Relaxed surfaces of BSe3W (R3m)

Miller indices refer to the conventional cell with roughly a = 3.3 Å, c = 60.4 Å. A slab's termination, or an adsorbate's site, needn't be the most stable one. Unless it was free, the lattice is the bulk crystal's, which may come from another functional.

A (0001) slab (2 B, 6 Se and 2 W atoms), relaxed in r2SCAN+rVV10 with the first 4 atoms held:
10
Lattice="3.2759 0 0 -1.638 2.8371 0 0 0 31.7774" pbc="T T F"
Se 0 1.891 14.11
B 0 0 15.04
B 0 0 16.75
Se 0 1.891 17.679
Se 0 0 7.373
W 0 1.891 9.044
Se 0 0 10.718
Se 1.638 0.946 21.055
W 0 1.891 22.729
Se 1.638 0.946 24.401

A (11-20) slab (14 B, 42 Se and 14 W atoms), relaxed in r2SCAN+rVV10:
70
Lattice="5.6741 0 0 1.8914 20.2866 0 0 0 24.5678" pbc="T T F"
Se 3.028 4.973 6.068
Se 2.562 15.348 6.091
Se 3.993 8.414 7.132
Se 1.619 11.888 7.126
Se 1.878 1.892 7.414
Se 3.784 18.368 7.426
W 2.613 6.519 7.674
W 2.994 13.785 7.678
B 0.376 0.821 7.957
B 2.274 19.436 7.959
Se 1.104 8.45 8.761
Se 4.507 11.847 8.757
Se 0.856 5.221 8.922
Se 4.76 15.073 8.921
B 2.819 0.852 8.972
Se 4.68 1.842 9.007
Se 6.578 18.429 9.021
B 4.714 19.423 8.975
W 4.699 6.996 9.088
W 6.588 13.295 9.089
Se 3.797 5.212 10.621
W 1.962 6.924 10.628
W 3.653 13.37 10.628
Se 1.819 15.081 10.62
B 5.688 0.863 10.66
Se 1.905 1.776 10.658
Se 3.83 8.642 10.676
Se 1.786 11.65 10.676
Se 3.798 18.507 10.663
B 1.908 19.423 10.662
B 2.833 0.856 12.284
Se 4.729 1.788 12.284
Se 0.994 5.254 12.284
W 4.753 6.903 12.284
Se 0.989 8.567 12.284
Se 4.626 11.726 12.284
W 6.537 13.39 12.284
Se 4.623 15.039 12.284
Se 6.622 18.499 12.284
B 4.725 19.429 12.284
B 5.688 0.863 13.908
Se 1.905 1.776 13.909
Se 3.797 5.212 13.947
W 1.962 6.924 13.94
Se 3.83 8.642 13.892
Se 1.786 11.65 13.892
W 3.653 13.37 13.94
Se 1.819 15.081 13.948
Se 3.798 18.507 13.905
B 1.908 19.423 13.906
W 4.699 6.996 15.48
W 6.588 13.295 15.478
Se 6.578 18.429 15.547
B 2.819 0.852 15.596
Se 4.68 1.842 15.561
Se 0.856 5.221 15.646
Se 4.76 15.073 15.646
B 4.714 19.423 15.593
Se 1.104 8.45 15.807
Se 4.507 11.847 15.811
B 0.376 0.821 16.611
B 2.274 19.436 16.609
W 2.613 6.519 16.894
W 2.994 13.785 16.89
Se 3.784 18.368 17.142
Se 1.878 1.892 17.154
Se 3.993 8.414 17.436
Se 1.619 11.888 17.442
Se 3.028 4.973 18.5
Se 2.562 15.348 18.477

A (0001) slab (2 B, 6 Se and 2 W atoms), relaxed in r2SCAN+rVV10 with the first 3 atoms held:
10
Lattice="3.2759 0 0 -1.638 2.8371 0 0 0 31.635" pbc="T T F"
Se 0 1.891 14.32
W 0 0 15.994
Se 0 1.891 17.668
Se 0 0 7.385
B 1.638 0.946 8.313
B 1.638 0.946 10.023
Se 0 0 10.951
Se 0 0 20.917
W 0 1.891 22.591
Se 0 0 24.264

A (0 1 -1 11) slab (20 B, 60 Se and 20 W atoms), relaxed in r2SCAN+rVV10 with the first 36 atoms held:
100
Lattice="6.5519 0 0 1.638 22.7983 0 0 0 27.3625" pbc="T T F"
B 3.276 12.98 11.511
B 6.552 12.98 11.511
Se 1.638 11.72 11.928
Se 4.914 11.72 11.928
W 3.276 5.918 12.141
W 6.552 5.918 12.141
Se 1.638 7.839 12.063
Se 4.914 7.839 12.063
B 3.276 14.501 12.291
B 6.552 14.501 12.291
Se 1.638 0.243 12.419
Se 4.914 0.243 12.419
Se 3.276 3.566 13.06
Se 6.552 3.566 13.06
W 3.276 20.688 13.338
W 6.552 20.688 13.338
Se 1.638 18.768 13.416
Se 4.914 18.768 13.416
Se 1.638 14.897 13.557
Se 4.914 14.897 13.557
B 1.638 11.685 14.035
B 4.914 11.685 14.035
Se 3.276 10.426 14.452
Se 6.552 10.426 14.452
Se 3.276 6.545 14.588
Se 6.552 6.545 14.588
W 1.638 4.624 14.665
W 4.914 4.624 14.665
B 1.638 13.207 14.816
B 4.914 13.207 14.816
Se 1.638 21.747 14.944
Se 4.914 21.747 14.944
Se 1.638 2.271 15.585
Se 4.914 2.271 15.585
W 1.638 19.394 15.863
W 4.914 19.394 15.863
Se 6.552 1.46 6.636
Se 3.276 6.299 7.947
Se 6.552 6.295 7.948
Se 1.636 15.809 7.939
Se 4.916 15.808 7.939
Se 4.914 21.565 8.199
W 1.392 0.475 8.418
W 5.16 0.475 8.418
Se 1.638 21.221 8.365
B 1.638 14.214 9.237
B 4.914 14.213 9.236
Se 3.276 9.109 9.348
Se 6.552 9.108 9.346
Se 3.276 12.993 9.385
Se 6.552 12.992 9.386
W 1.637 7.229 9.616
W 4.915 7.229 9.616
Se 3.276 1.631 9.699
B 1.638 15.674 9.982
B 4.914 15.672 9.981
Se 6.552 1.672 10.078
Se 1.638 4.875 10.513
Se 4.914 4.875 10.513
W 1.638 22.035 10.76
W 4.914 22.049 10.769
Se 3.301 20.114 10.876
Se 6.526 20.114 10.876
Se 3.277 16.242 11.067
Se 6.551 16.242 11.069
Se 3.285 17.447 15.947
Se 6.543 17.449 15.945
Se 6.55 13.64 16.048
Se 3.278 13.565 16.11
B 6.552 10.433 16.461
B 3.276 10.348 16.576
Se 1.627 5.247 17.138
Se 4.925 5.247 17.138
Se 1.577 9.214 17.087
Se 4.975 9.215 17.088
W 3.276 3.334 17.211
W 6.552 3.307 17.23
B 6.552 11.974 17.255
B 3.277 11.858 17.38
Se 3.288 20.43 17.505
Se 6.541 20.429 17.507
Se 6.552 0.9 18.174
W 6.59 18.08 18.35
W 3.236 18.083 18.351
Se 1.636 16.179 18.495
Se 3.276 1.094 18.613
Se 1.584 12.075 18.62
Se 4.968 12.076 18.62
B 0.909 10.078 18.949
B 5.644 10.079 18.95
W 1.356 2.562 19.408
W 5.195 2.562 19.408
Se 3.276 4.204 19.759
Se 4.913 17.192 19.862
Se 1.638 19.096 19.988
B 1.524 9.104 20.186
B 5.029 9.104 20.187
Se 3.276 8.449 20.909
Se 6.552 8.165 21.099
Se 6.551 3.108 21.368

A (1 0 -1 13) slab (20 B, 60 Se and 20 W atoms), relaxed in r2SCAN+rVV10 with the first 36 atoms held:
100
Lattice="6.5519 0 0 -1.638 23.721 0 0 0 26.8715" pbc="T T F"
Se 1.638 20.3 11.856
Se 4.914 20.3 11.856
Se 1.638 12.396 12.223
Se 4.914 12.396 12.223
W 0 6.593 12.422
W 3.276 6.593 12.422
Se 1.638 0.912 12.547
Se 4.914 0.912 12.547
Se 1.638 4.671 12.481
Se 4.914 4.671 12.481
B 1.638 15.634 12.472
B 4.914 15.634 12.472
W 1.638 22.711 12.606
W 4.914 22.711 12.606
Se 0 16.919 12.799
Se 3.276 16.919 12.799
Se 0 9.005 13.172
Se 3.276 9.005 13.172
B 1.638 14.171 13.358
B 4.914 14.171 13.358
Se 0 21.77 14.282
Se 3.276 21.77 14.282
Se 0 13.866 14.649
Se 3.276 13.866 14.649
W 1.638 8.063 14.848
W 4.914 8.063 14.848
Se 0 6.141 14.907
Se 3.276 6.141 14.907
B 0 17.104 14.898
B 3.276 17.104 14.898
W 1.638 0.461 15.032
W 4.914 0.461 15.032
Se 0 2.382 14.973
Se 3.276 2.382 14.973
Se 1.638 18.389 15.225
Se 4.914 18.389 15.225
Se 4.914 3.058 5.838
Se 3.276 20.621 6.022
Se 1.636 11.139 6.676
Se 1.638 2.324 6.939
Se 0 21.875 7.55
W 3.546 3.696 7.751
W 6.282 3.696 7.751
B 1.637 12.786 7.809
Se -0.002 14.031 7.914
Se 3.277 14.031 7.914
B 4.914 12.866 7.98
W 1.919 20.264 8.029
W 4.633 20.264 8.029
Se 0.009 6.036 8.228
Se 3.267 6.036 8.228
B 1.638 11.372 8.658
B 4.913 11.491 8.806
Se 0 18.873 8.951
Se 3.276 18.72 9.405
Se -0.002 10.887 9.805
Se 3.277 10.885 9.803
W 1.638 5.069 9.972
W 4.914 5.112 9.992
Se -0.026 3.101 10.078
Se 3.302 3.101 10.078
B -0.004 14.185 10.059
B 3.28 14.184 10.061
W 3.276 21.201 10.131
Se 1.647 23.138 10.089
Se 4.905 23.138 10.089
W 0 21.225 10.152
Se 1.638 15.455 10.382
Se 4.914 15.455 10.391
Se 1.638 7.494 10.72
Se 4.914 7.528 10.734
B -0.004 12.709 10.949
B 3.28 12.707 10.948
Se 4.914 10.584 15.539
Se 1.638 10.52 15.656
B 0 15.642 15.771
B 3.276 15.618 15.775
Se 1.638 23.24 16.724
Se 4.914 23.24 16.724
Se 1.607 15.289 17.069
Se 4.945 15.288 17.068
W -0.122 9.512 17.168
W 3.398 9.512 17.168
B 1.804 18.514 17.289
B 4.748 18.514 17.289
Se 4.914 7.568 17.416
Se 1.638 7.703 17.409
W 0.004 1.933 17.452
W 3.273 1.933 17.452
Se 1.639 3.845 17.55
Se 4.914 3.838 17.566
Se 3.276 19.88 17.71
B 2.08 17.046 18.004
B 4.471 17.046 18.004
Se 0 18.832 18.329
Se -0.232 10.78 19.095
Se 3.505 10.781 19.094
Se 1.638 1.166 19.193
Se 4.914 1.178 19.195
Se 3.276 16.614 19.527
